Relaxed structures: Ra2SrCaBr8

A uniaxial stress strained Ra2SrCaBr8 along [010]. Positive strain is tensile. Indices refer to the conventional cell of the ordered crystal (C2/m). On the hexagonal axes of the simpler crystal in which Ca and Sr aren't told apart, [010] is of the type <11-20>. The atoms and the rest of the lattice relaxed, so that the only stress is the imposed one.

Ra2SrCaBr8 (C2/m), relaxed in MS-PBEl (VASP):
{"group": "C2/m", "cell": {"a": 17.802, "b": 5.496, "c": 9.462, "beta": 99.97}, "sites": [["Br", "4i", 0.053, 0.5, 0.69], ["Br", "4i", 0.0537, 0, 0.1797], ["Br", "4i", 0.1757, 0.5, 0.059], ["Br", "4i", 0.1815, 0, 0.5622], ["Ca", "2b", 0, 0.5, 0], ["Ra", "4i", 0.2492, 0, 0.2478], ["Sr", "2c", 0, 0, 0.5]]}

Ra2SrCaBr8 (C2/m), relaxed in r2SCAN+rVV10+SOC (our DFT code):
{"group": "C2/m", "cell": {"a": 17.447, "b": 5.378, "c": 9.266, "beta": 99.99}, "sites": [["Br", "4i", 0.0519, 0.5, 0.6894], ["Br", "4i", 0.0525, 0, 0.1795], ["Br", "4i", 0.1747, 0.5, 0.0588], ["Br", "4i", 0.1807, 0, 0.5617], ["Ca", "2b", 0, 0.5, 0], ["Ra", "4i", 0.2493, 0, 0.2476], ["Sr", "2c", 0, 0, 0.5]]}

Ra2SrCaBr8 (C2/m), relaxed in HISS (our DFT code):
{"group": "C2/m", "cell": {"a": 17.539, "b": 5.401, "c": 9.311, "beta": 100.0}, "sites": [["Br", "4i", 0.0527, 0.5, 0.6894], ["Br", "4i", 0.0531, 0, 0.18], ["Br", "4i", 0.1752, 0.5, 0.0587], ["Br", "4i", 0.1808, 0, 0.5618], ["Ca", "2b", 0, 0.5, 0], ["Ra", "4i", 0.2492, 0, 0.2478], ["Sr", "2c", 0, 0, 0.5]]}

Ra2SrCaBr8 (C2/m), +1% uniaxial strain along [010], relaxed in r2SCAN (our DFT code):
{"group": "C2/m", "cell": {"a": 17.511, "b": 5.473, "c": 9.299, "beta": 99.66}, "sites": [["Br", "4i", 0.0515, 0.5, 0.6897], ["Br", "4i", 0.0525, 0, 0.1797], ["Br", "4i", 0.1747, 0.5, 0.0608], ["Br", "4i", 0.1808, 0, 0.564], ["Ca", "2b", 0, 0.5, 0], ["Ra", "4i", 0.2493, 0, 0.2476], ["Sr", "2c", 0, 0, 0.5]]}

Ra2SrCaBr8 (C2/m), +1% uniaxial strain along [010], relaxed in PBEsol (our DFT code):
{"group": "C2/m", "cell": {"a": 17.271, "b": 5.382, "c": 9.161, "beta": 99.71}, "sites": [["Br", "4i", 0.0518, 0.5, 0.6896], ["Br", "4i", 0.0526, 0, 0.1793], ["Br", "4i", 0.175, 0.5, 0.0609], ["Br", "4i", 0.1811, 0, 0.5637], ["Ca", "2b", 0, 0.5, 0], ["Ra", "4i", 0.2493, 0, 0.2476], ["Sr", "2c", 0, 0, 0.5]]}

Ra2SrCaBr8 (C2/m), +1% uniaxial strain along [010], relaxed in HISS (our DFT code):
{"group": "C2/m", "cell": {"a": 17.471, "b": 5.454, "c": 9.266, "beta": 99.66}, "sites": [["Br", "4i", 0.0523, 0.5, 0.6897], ["Br", "4i", 0.0531, 0, 0.1802], ["Br", "4i", 0.1753, 0.5, 0.0609], ["Br", "4i", 0.1811, 0, 0.5641], ["Ca", "2b", 0, 0.5, 0], ["Ra", "4i", 0.2493, 0, 0.2478], ["Sr", "2c", 0, 0, 0.5]]}

Ra2SrCaBr8 (C2/m), +1% uniaxial strain along [010], relaxed in HSE06 (our DFT code):
{"group": "C2/m", "cell": {"a": 17.529, "b": 5.477, "c": 9.301, "beta": 99.63}, "sites": [["Br", "4i", 0.0521, 0.5, 0.69], ["Br", "4i", 0.053, 0, 0.1799], ["Br", "4i", 0.1751, 0.5, 0.0608], ["Br", "4i", 0.1811, 0, 0.5642], ["Ca", "2b", 0, 0.5, 0], ["Ra", "4i", 0.2492, 0, 0.2477], ["Sr", "2c", 0, 0, 0.5]]}

Ra2SrCaBr8 (C2/m), +2% uniaxial strain along [010], relaxed in r2SCAN (our DFT code):
{"group": "C2/m", "cell": {"a": 17.438, "b": 5.527, "c": 9.256, "beta": 99.31}, "sites": [["Br", "4i", 0.051, 0.5, 0.6899], ["Br", "4i", 0.0525, 0, 0.1798], ["Br", "4i", 0.1748, 0.5, 0.063], ["Br", "4i", 0.1811, 0, 0.5663], ["Ca", "2b", 0, 0.5, 0], ["Ra", "4i", 0.2494, 0, 0.2476], ["Sr", "2c", 0, 0, 0.5]]}

Ra2SrCaBr8 (C2/m), +2% uniaxial strain along [010], relaxed in PBEsol (our DFT code):
{"group": "C2/m", "cell": {"a": 17.198, "b": 5.435, "c": 9.119, "beta": 99.39}, "sites": [["Br", "4i", 0.0513, 0.5, 0.6896], ["Br", "4i", 0.0525, 0, 0.1795], ["Br", "4i", 0.1752, 0.5, 0.0631], ["Br", "4i", 0.1815, 0, 0.5661], ["Ca", "2b", 0, 0.5, 0], ["Ra", "4i", 0.2494, 0, 0.2476], ["Sr", "2c", 0, 0, 0.5]]}

Ra2SrCaBr8 (C2/m), +2% uniaxial strain along [010], relaxed in HISS (our DFT code):
{"group": "C2/m", "cell": {"a": 17.399, "b": 5.508, "c": 9.225, "beta": 99.33}, "sites": [["Br", "4i", 0.0518, 0.5, 0.69], ["Br", "4i", 0.053, 0, 0.1803], ["Br", "4i", 0.1754, 0.5, 0.063], ["Br", "4i", 0.1814, 0, 0.5663], ["Ca", "2b", 0, 0.5, 0], ["Ra", "4i", 0.2493, 0, 0.2478], ["Sr", "2c", 0, 0, 0.5]]}

Ra2SrCaBr8 (C2/m), +2% uniaxial strain along [010], relaxed in HSE06 (our DFT code):
{"group": "C2/m", "cell": {"a": 17.456, "b": 5.531, "c": 9.259, "beta": 99.29}, "sites": [["Br", "4i", 0.0516, 0.5, 0.6903], ["Br", "4i", 0.053, 0, 0.1802], ["Br", "4i", 0.1752, 0.5, 0.0629], ["Br", "4i", 0.1814, 0, 0.5663], ["Ca", "2b", 0, 0.5, 0], ["Ra", "4i", 0.2493, 0, 0.2477], ["Sr", "2c", 0, 0, 0.5]]}

Ra2SrCaBr8 (C2/m), +3% uniaxial strain along [010], relaxed in r2SCAN (our DFT code):
{"group": "C2/m", "cell": {"a": 17.367, "b": 5.582, "c": 9.218, "beta": 98.97}, "sites": [["Br", "4i", 0.0506, 0.5, 0.69], ["Br", "4i", 0.0524, 0, 0.18], ["Br", "4i", 0.1749, 0.5, 0.0651], ["Br", "4i", 0.1814, 0, 0.5685], ["Ca", "2b", 0, 0.5, 0], ["Ra", "4i", 0.2494, 0, 0.2476], ["Sr", "2c", 0, 0, 0.5]]}

Ra2SrCaBr8 (C2/m), +3% uniaxial strain along [010], relaxed in PBEsol (our DFT code):
{"group": "C2/m", "cell": {"a": 17.124, "b": 5.488, "c": 9.083, "beta": 99.07}, "sites": [["Br", "4i", 0.0508, 0.5, 0.6897], ["Br", "4i", 0.0524, 0, 0.1795], ["Br", "4i", 0.1754, 0.5, 0.0653], ["Br", "4i", 0.1818, 0, 0.5683], ["Ca", "2b", 0, 0.5, 0], ["Ra", "4i", 0.2495, 0, 0.2476], ["Sr", "2c", 0, 0, 0.5]]}

Ra2SrCaBr8 (C2/m), +3% uniaxial strain along [010], relaxed in MS-PBEl (VASP):
{"group": "C2/m", "cell": {"a": 17.584, "b": 5.656, "c": 9.338, "beta": 98.86}, "sites": [["Br", "4i", 0.0517, 0.5, 0.691], ["Br", "4i", 0.0537, 0, 0.1807], ["Br", "4i", 0.1759, 0.5, 0.0645], ["Br", "4i", 0.1821, 0, 0.5683], ["Ca", "2b", 0, 0.5, 0], ["Ra", "4i", 0.2493, 0, 0.2477], ["Sr", "2c", 0, 0, 0.5]]}

Ra2SrCaBr8 (C2/m), +3% uniaxial strain along [010], relaxed in r2SCAN+rVV10+SOC (our DFT code):
{"group": "C2/m", "cell": {"a": 17.232, "b": 5.538, "c": 9.142, "beta": 98.94}, "sites": [["Br", "4i", 0.0504, 0.5, 0.6895], ["Br", "4i", 0.0522, 0, 0.1794], ["Br", "4i", 0.1752, 0.5, 0.0656], ["Br", "4i", 0.1816, 0, 0.5688], ["Ca", "2b", 0, 0.5, 0], ["Ra", "4i", 0.2495, 0, 0.2476], ["Sr", "2c", 0, 0, 0.5]]}

Ra2SrCaBr8 (C2/m), +3% uniaxial strain along [010], relaxed in HISS (our DFT code):
{"group": "C2/m", "cell": {"a": 17.329, "b": 5.562, "c": 9.188, "beta": 99.01}, "sites": [["Br", "4i", 0.0514, 0.5, 0.6903], ["Br", "4i", 0.0529, 0, 0.1805], ["Br", "4i", 0.1755, 0.5, 0.0651], ["Br", "4i", 0.1817, 0, 0.5684], ["Ca", "2b", 0, 0.5, 0], ["Ra", "4i", 0.2494, 0, 0.2478], ["Sr", "2c", 0, 0, 0.5]]}

Ra2SrCaBr8 (C2/m), +3% uniaxial strain along [010], relaxed in HSE06 (our DFT code):
{"group": "C2/m", "cell": {"a": 17.386, "b": 5.585, "c": 9.221, "beta": 98.95}, "sites": [["Br", "4i", 0.0511, 0.5, 0.6906], ["Br", "4i", 0.0529, 0, 0.1804], ["Br", "4i", 0.1753, 0.5, 0.0649], ["Br", "4i", 0.1816, 0, 0.5684], ["Ca", "2b", 0, 0.5, 0], ["Ra", "4i", 0.2494, 0, 0.2477], ["Sr", "2c", 0, 0, 0.5]]}

Ra2SrCaBr8 (C2/m), +3% uniaxial strain along [010], other dimensions held, relaxed in r2SCAN (our DFT code):
{"group": "C2/m", "cell": {"a": 17.581, "b": 5.582, "c": 9.348, "beta": 100.04}, "sites": [["Br", "4i", 0.051, 0.5, 0.6904], ["Br", "4i", 0.0525, 0, 0.1808], ["Br", "4i", 0.1749, 0.5, 0.0622], ["Br", "4i", 0.1813, 0, 0.5655], ["Ca", "2b", 0, 0.5, 0], ["Ra", "4i", 0.2493, 0, 0.2477], ["Sr", "2c", 0, 0, 0.5]]}

Ra2SrCaBr8 (C2/m), +3% uniaxial strain along [010], other dimensions held, relaxed in PBEsol (our DFT code):
{"group": "C2/m", "cell": {"a": 17.346, "b": 5.488, "c": 9.202, "beta": 100.04}, "sites": [["Br", "4i", 0.0513, 0.5, 0.6902], ["Br", "4i", 0.0527, 0, 0.1806], ["Br", "4i", 0.1753, 0.5, 0.0623], ["Br", "4i", 0.1816, 0, 0.5653], ["Ca", "2b", 0, 0.5, 0], ["Ra", "4i", 0.2494, 0, 0.2477], ["Sr", "2c", 0, 0, 0.5]]}

Ra2SrCaBr8 (C2/m), +3% uniaxial strain along [010], other dimensions held, relaxed in HISS (our DFT code):
{"group": "C2/m", "cell": {"a": 17.538, "b": 5.562, "c": 9.313, "beta": 100.03}, "sites": [["Br", "4i", 0.0518, 0.5, 0.6904], ["Br", "4i", 0.0531, 0, 0.1813], ["Br", "4i", 0.1755, 0.5, 0.0623], ["Br", "4i", 0.1816, 0, 0.5656], ["Ca", "2b", 0, 0.5, 0], ["Ra", "4i", 0.2493, 0, 0.2479], ["Sr", "2c", 0, 0, 0.5]]}

Ra2SrCaBr8 (C2/m), +3% uniaxial strain along [010], other dimensions held, relaxed in HSE06 (our DFT code):
{"group": "C2/m", "cell": {"a": 17.599, "b": 5.585, "c": 9.35, "beta": 100.02}, "sites": [["Br", "4i", 0.0515, 0.5, 0.6908], ["Br", "4i", 0.0531, 0, 0.1812], ["Br", "4i", 0.1752, 0.5, 0.0621], ["Br", "4i", 0.1815, 0, 0.5656], ["Ca", "2b", 0, 0.5, 0], ["Ra", "4i", 0.2493, 0, 0.2478], ["Sr", "2c", 0, 0, 0.5]]}
